Relaxed point defects in Y11Ge10 (I4/mmm)

Each is one defect in a periodic cell, named by the atoms that it adds and removes. Nearby atoms may have rearranged, and its site needn't be the most stable one. Unless it was free, the lattice is the bulk crystal's, which may come from another functional.

One Y vacancy (Ge40Y43), relaxed in r2SCAN:
83
Lattice="-10.9109 0 0 -10.9109 -10.9109 0 -21.8218 0 16.5151" pbc="T T T"
Y -19.912 -9.001 0.002
Y -12.821 -9.001 0.002
Y -12.821 -1.91 0.002
Y -9.001 -1.91 0.002
Y -16.366 -9.001 1.668
Y -12.82 -5.455 1.668
Y -9.001 -5.455 1.668
Y -5.455 -1.909 1.668
Ge -10.911 0 1.789
Y -16.366 -5.455 2.616
Ge -18.617 -7.706 3.007
Ge -14.116 -7.706 3.007
Ge -14.116 -3.205 3.007
Ge -7.706 -3.205 3.007
Y -21.822 -8.205 3.173
Y -10.911 -2.706 3.173
Y -13.617 0 3.173
Y -8.205 0 3.173
Ge -10.911 -5.455 4.068
Ge -5.455 0 4.068
Y -16.366 -8.227 5.104
Y -19.138 -5.455 5.104
Y -13.595 -5.455 5.104
Y -16.366 -2.684 5.104
Ge -24.216 -8.516 5.25
Ge -19.427 -8.516 5.25
Ge -19.427 -2.394 5.25
Ge -13.305 -2.394 5.25
Ge -16.366 -5.455 6.401
Y -21.822 -7.575 6.539
Y -21.822 -3.336 6.539
Y -18.485 0 6.539
Y -14.247 0 6.539
Ge -27.277 -9.516 8.205
Y -25.27 -7.463 8.216
Y -18.374 -7.463 8.216
Ge -23.217 -5.455 8.205
Ge -20.427 -5.455 8.205
Y -18.374 -3.448 8.216
Y -14.359 -3.448 8.216
Ge -16.366 -1.395 8.205
Ge -31.46 -9.638 8.393
Ge -23.095 -9.638 8.393
Ge -23.095 -1.273 8.393
Ge -20.549 -1.273 8.393
Y -21.822 -7.386 9.975
Y -21.822 -3.525 9.975
Y -18.297 0 9.975
Y -14.436 0 9.975
Ge -27.277 -5.455 10.1
Y -21.822 0 10.961
Ge -30.431 -8.609 11.264
Ge -24.124 -8.609 11.264
Ge -24.124 -2.302 11.264
Ge -19.52 -2.302 11.264
Y -27.277 -8.202 11.404
Y -30.023 -5.455 11.404
Y -24.531 -5.455 11.404
Y -27.277 -2.709 11.404
Ge -32.733 -5.455 12.394
Ge -27.277 0 12.394
Y -32.733 -8.152 13.375
Y -21.822 -2.759 13.375
Y -24.581 0 13.375
Y -19.063 0 13.375
Ge -35.927 -7.716 13.499
Ge -29.538 -7.716 13.499
Ge -29.538 -3.195 13.499
Ge -25.016 -3.195 13.499
Y -27.277 -5.455 13.886
Ge -21.822 0 14.57
Y -38.188 -8.992 14.836
Y -34.651 -5.455 14.836
Y -30.814 -5.455 14.836
Y -27.277 -1.919 14.836
Ge -32.733 -7.006 16.493
Ge -36.891 -6.753 16.508
Ge -28.574 -6.753 16.508
Ge -28.574 -4.158 16.508
Ge -25.98 -4.158 16.508
Ge -32.733 -3.905 16.493
Ge -28.827 0 16.493
Ge -25.727 0 16.493

One Ge vacancy (Ge39Y44), relaxed in r2SCAN:
83
Lattice="-10.9109 0 0 -10.9109 -10.9109 0 -21.8218 0 16.5151" pbc="T T T"
Ge -17.899 -10.863 0
Y -9.1 -9.1 0
Y -12.846 -8.956 0
Ge -10.863 -6.989 0
Ge -15.099 -6.821 0
Ge -4.285 -4.285 0
Ge -6.821 -4.188 0
Ge -10.925 -3.905 0
Y -1.974 -1.974 0
Y -8.956 -1.936 0
Ge -3.905 -0.014 0
Y -16.335 -9.014 1.677
Y -12.872 -5.485 1.653
Y -9.014 -5.424 1.677
Y -5.485 -1.961 1.653
Ge -10.917 -0.006 1.923
Y -16.402 -5.491 2.59
Ge -18.607 -7.696 2.911
Ge -14.072 -7.76 3.01
Ge -14.111 -3.2 3.006
Ge -7.76 -3.161 3.01
Y -10.935 -2.763 3.144
Y -13.674 -0.024 3.144
Y -21.837 -8.154 3.152
Y -8.154 -0.015 3.152
Ge -10.916 -5.457 4.128
Ge -16.368 -0.006 4.128
Y -16.352 -8.218 5.107
Y -13.613 -5.467 5.104
Y -19.129 -5.442 5.107
Y -16.378 -2.702 5.104
Ge -24.091 -8.646 5.24
Ge -19.516 -8.605 5.179
Ge -19.557 -2.27 5.24
Ge -13.205 -2.294 5.228
Y -10.912 -0.001 5.623
Ge -16.368 -5.457 6.339
Y -29.211 -10.896 6.571
Y -21.807 -7.39 6.571
Y -21.832 -3.522 6.577
Y -14.433 -0.01 6.577
Ge -23.114 -9.607 8.258
Ge -20.508 -9.597 8.258
Ge -27.276 -9.377 8.258
Y -25.335 -7.397 8.258
Y -18.274 -7.364 8.258
Ge -23.357 -5.459 8.258
Ge -20.288 -5.455 8.258
Y -18.307 -3.513 8.258
Y -14.433 -3.522 8.258
Ge -16.37 -1.535 8.258
Ge -20.518 -1.292 8.258
Ge -12.193 -1.282 8.258
Y -29.211 -10.896 9.944
Y -21.807 -7.39 9.944
Y -21.832 -3.522 9.938
Y -14.433 -0.01 9.938
Ge -27.279 -5.457 10.176
Y -21.822 -0.001 10.892
Ge -30.427 -8.605 11.336
Ge -24.091 -8.646 11.275
Ge -24.116 -2.294 11.288
Ge -19.557 -2.27 11.275
Y -27.263 -8.218 11.408
Y -24.524 -5.467 11.411
Y -30.04 -5.442 11.408
Y -27.289 -2.702 11.411
Ge -21.827 -5.457 12.387
Ge -27.279 -0.006 12.387
Y -32.748 -8.154 13.363
Y -21.846 -2.763 13.371
Y -24.585 -0.024 13.371
Y -19.065 -0.015 13.363
Ge -35.893 -7.76 13.505
Ge -29.582 -3.161 13.505
Ge -25.022 -3.2 13.509
Ge -29.518 -7.696 13.604
Y -27.313 -5.491 13.925
Ge -21.828 -0.006 14.592
Y -38.157 -9.014 14.838
Y -30.836 -5.424 14.838
Y -34.694 -5.485 14.862
Y -27.307 -1.961 14.862
